Relaxed crystal structures

Ni4As3Se5 (R3), relaxed in r2SCAN:
{"group": "R3", "cell": {"a": 8.34, "c": 10.144}, "sites": [["Ni", "3a", 0, 0, 0], ["Ni", "9b", 0.0005, 0.4959, 0.9956], ["As", "9b", 0.0893, 0.4166, 0.7891], ["Se", "3a", 0, 0, 0.376], ["Se", "3a", 0, 0, 0.615], ["Se", "9b", 0.0089, 0.7555, 0.8695]]}

Ni2VSe4 (Cm), relaxed in r2SCAN:
{"group": "Im", "cell": {"a": 6.267, "b": 3.534, "c": 11.29, "beta": 91.44}, "sites": [["Ni", "2a", 0, 0, 0], ["V", "2a", 0.9758, 0, 0.2553], ["Ni", "2a", 0.0376, 0, 0.7398], ["Se", "2a", 0.3571, 0, 0.3623], ["Se", "2a", 0.6733, 0, 0.6322], ["Se", "2a", 0.3432, 0, 0.8861], ["Se", "2a", 0.6754, 0, 0.1138]]}

NiSeS (P2/m), relaxed in r2SCAN:
{"group": "P2/m", "cell": {"a": 4.788, "b": 3.668, "c": 5.902, "beta": 90.13}, "sites": [["Ni", "1a", 0, 0, 0], ["Ni", "1h", 0.5, 0.5, 0.5], ["Se", "2m", 0.8058, 0, 0.3791], ["S", "2n", 0.6777, 0.5, 0.8957]]}

Ni2Se3S (P2/m), relaxed in r2SCAN:
{"group": "P2/m", "cell": {"a": 4.887, "b": 3.713, "c": 11.885, "beta": 90.01}, "sites": [["Ni", "1a", 0, 0, 0], ["Ni", "1c", 0, 0, 0.5], ["Ni", "2n", 0.4977, 0.5, 0.2415], ["S", "2n", 0.6778, 0.5, 0.9486], ["Se", "2m", 0.8059, 0, 0.1874], ["Se", "2m", 0.1972, 0, 0.3055], ["Se", "2n", 0.6946, 0.5, 0.4393]]}
